Relaxed structures: Pa-3 SrN2O6(100) on Fm-3m KF(100)

1 cell of SrN2O6(100) on 4 of KF(100), with [001] along [011]; the film is strained by −2.9% and −2.9% in the plane and +6.1% along its normal. The learned potential PET-MAD placed the film on the substrate, for up to three pairs of terminations. DFT then relaxed up to 6 Å on each side of the interface, with the rest of the substrate held and the rest of the film rigid, and the same atoms of each slab alone.

The interface (28 F, 28 K, 20 N, 60 O and 10 Sr atoms), relaxed in r2SCAN+rVV10:
146
Lattice="7.4622 0 0 0 7.4622 0 0 0 51.84" pbc="T T F"
K 0 0 6.636
K 3.731 0 6.636
K 0 3.731 6.636
K 3.731 3.731 6.636
F 1.865 1.864 6.659
F 5.596 1.864 6.659
F 1.865 5.595 6.659
F 5.596 5.595 6.659
F 0.004 0.005 9.27
F 3.735 0.005 9.27
K 1.875 1.873 9.283
K 5.606 1.873 9.283
F 0.004 3.737 9.27
F 3.735 3.737 9.27
K 1.875 5.604 9.283
K 5.606 5.604 9.283
K 0 0 11.926
K 3.731 0 11.926
F 1.866 1.866 11.926
F 5.597 1.866 11.926
K 0 3.731 11.926
K 3.731 3.731 11.926
F 1.866 5.597 11.926
F 5.597 5.597 11.926
F 0 0 14.565
F 3.731 0 14.565
K 1.866 1.866 14.565
K 5.597 1.866 14.565
F 0 3.731 14.565
F 3.731 3.731 14.565
K 1.866 5.597 14.565
K 5.597 5.597 14.565
K 0 0 17.203
K 3.731 0 17.203
F 1.866 1.866 17.203
F 5.597 1.866 17.203
K 0 3.731 17.203
K 3.731 3.731 17.203
F 1.866 5.597 17.203
F 5.597 5.597 17.203
K 1.862 5.592 19.837
K 5.593 5.602 19.836
F 0.002 0.007 19.869
F 3.722 0.006 19.853
K 1.862 1.872 19.871
K 5.593 1.861 19.872
F 3.733 3.726 19.87
F 7.453 3.726 19.854
F 1.853 5.583 22.433
F 5.585 5.613 22.431
F 5.59 1.846 22.539
F 1.861 1.889 22.537
K 3.734 3.75 22.529
K 7.436 3.758 22.461
K 0.002 7.448 22.526
K 3.705 7.438 22.458
O 0.096 5.473 24.965
O 3.836 5.752 24.965
O 5.059 3.974 25.237
O 1.334 7.245 25.214
N 4.692 5.105 25.584
N 0.96 6.118 25.571
O 1.472 5.605 26.635
O 5.199 5.623 26.648
Sr 7.06 3.783 26.938
Sr 3.33 7.456 26.919
O 5.605 1.517 26.98
O 1.852 2.251 26.963
N 5.978 1.104 28.109
N 2.247 2.675 28.082
O 3.244 2.153 28.625
O 1.641 3.603 28.648
O 5.357 0.184 28.675
O 6.964 1.631 28.67
O 5.367 3.901 29.125
O 6.94 5.389 29.087
O 3.216 5.84 29.055
O 1.646 7.33 29.082
N 5.932 4.894 29.631
N 2.226 6.358 29.609
O 5.481 5.396 30.691
O 1.805 5.897 30.703
Sr 7.08 0.01 30.877
Sr 3.34 3.746 30.876
O 4.773 1.607 31.049
O 1.202 2.218 31.023
N 0.756 2.59 32.148
N 4.491 1.086 32.165
O 5.268 0.258 32.695
O 7.34 1.923 32.714
O 1.201 3.624 32.676
O 3.441 1.414 32.762
O 5.274 4.001 33.127
O 3.433 5.12 33.074
O 7.34 5.677 33.118
O 1.218 7.354 33.141
N 4.492 4.816 33.67
N 0.76 6.333 33.688
O 4.771 5.343 34.784
O 1.197 5.963 34.817
Sr 7.078 3.753 34.949
Sr 3.345 0.023 34.95
O 5.483 1.54 35.093
O 1.924 2.172 35.111
N 5.93 1.178 36.222
N 2.207 2.688 36.23
O 5.491 0.146 36.765
O 6.813 1.846 36.784
O 3.259 2.367 36.825
O 1.43 3.513 36.767
O 3.26 6.096 37.143
O 5.479 3.871 37.208
O 6.823 5.559 37.198
O 1.432 7.242 37.21
N 2.21 6.417 37.743
N 5.927 4.898 37.751
O 5.487 5.262 38.883
O 1.935 5.9 38.864
Sr 7.08 0.01 39.027
Sr 3.34 3.746 39.027
O 4.773 1.607 39.2
O 1.202 2.218 39.174
N 4.4 1.127 40.294
N 0.741 2.655 40.255
O 4.991 0.143 40.781
O 7.199 2.12 40.769
O 1.291 3.628 40.81
O 3.44 1.642 40.906
O 5.028 3.897 41.305
O 3.432 5.345 41.343
O 7.151 5.891 41.286
O 1.298 7.326 41.291
N 4.419 4.814 41.884
N 0.666 6.417 41.857
Sr 3.35 0.043 43.03
Sr 7.075 3.688 42.991
O 4.808 5.218 43.01
O 1.02 6.016 42.995
O 5.318 1.752 43.258
O 1.53 1.939 43.267
N 2.033 2.462 44.334
N 5.746 1.317 44.398
O 1.646 3.586 44.681
O 5.334 0.231 44.802
O 2.881 1.813 44.957
O 6.546 2.021 45.024

The strained slab of Pa-3 SrN2O6(100) alone (20 N, 60 O and 10 Sr atoms), relaxed in r2SCAN+rVV10:
90
Lattice="7.4622 0 0 0 7.4622 0 0 0 33.6" pbc="T T F"
O 0.069 5.502 6.811
O 3.807 5.699 6.814
O 5.048 3.936 7.09
O 1.324 7.266 7.056
N 4.655 5.056 7.446
N 0.919 6.156 7.427
O 5.144 5.569 8.525
O 1.407 5.651 8.509
O 5.611 1.496 8.804
O 1.857 2.251 8.783
Sr 7.054 3.786 8.78
Sr 3.322 7.435 8.759
N 5.982 1.087 9.935
N 2.248 2.675 9.905
O 3.247 2.154 10.446
O 5.358 0.173 10.503
O 6.966 1.615 10.494
O 1.643 3.6 10.479
O 6.941 5.381 10.931
O 3.21 5.833 10.899
O 1.656 7.333 10.94
O 5.373 3.877 10.981
N 5.933 4.88 11.476
N 2.224 6.353 11.458
O 5.476 5.393 12.531
O 1.799 5.887 12.544
Sr 7.074 0.003 12.713
Sr 3.334 3.739 12.713
O 4.768 1.599 12.885
O 1.197 2.211 12.86
N 4.485 1.079 14.001
N 0.75 2.583 13.984
O 5.262 0.251 14.531
O 7.335 1.916 14.55
O 1.195 3.617 14.512
O 3.436 1.407 14.598
O 3.428 5.114 14.91
O 5.269 3.994 14.963
O 7.334 5.67 14.954
O 1.212 7.347 14.977
N 4.486 4.809 15.506
N 0.755 6.326 15.524
O 4.765 5.336 16.62
O 1.192 5.956 16.653
Sr 3.339 0.016 16.786
Sr 7.073 3.745 16.785
O 5.478 1.532 16.929
O 1.919 2.165 16.947
N 5.924 1.171 18.058
N 2.201 2.682 18.066
O 5.486 0.139 18.601
O 6.807 1.839 18.62
O 1.424 3.506 18.603
O 3.253 2.36 18.661
O 5.473 3.864 19.044
O 6.817 5.552 19.034
O 3.254 6.089 18.979
O 1.426 7.235 19.046
N 5.921 4.891 19.587
N 2.205 6.41 19.579
O 5.482 5.255 20.719
O 1.929 5.893 20.7
Sr 7.074 0.003 20.863
Sr 3.334 3.739 20.863
O 4.768 1.599 21.036
O 1.197 2.211 21.01
N 4.394 1.12 22.13
N 0.735 2.648 22.091
O 4.986 0.136 22.617
O 7.194 2.113 22.605
O 1.285 3.622 22.646
O 3.434 1.635 22.742
O 5.023 3.89 23.141
O 7.146 5.884 23.122
O 1.293 7.319 23.127
O 3.426 5.338 23.179
N 4.413 4.807 23.72
N 0.661 6.41 23.693
Sr 7.07 3.681 24.827
O 4.802 5.211 24.846
O 1.014 6.009 24.831
Sr 3.345 0.036 24.866
O 5.313 1.745 25.094
O 1.524 1.931 25.103
N 5.74 1.31 26.234
N 2.027 2.455 26.17
O 1.641 3.579 26.517
O 5.328 0.224 26.638
O 2.876 1.806 26.793
O 6.541 2.014 26.86
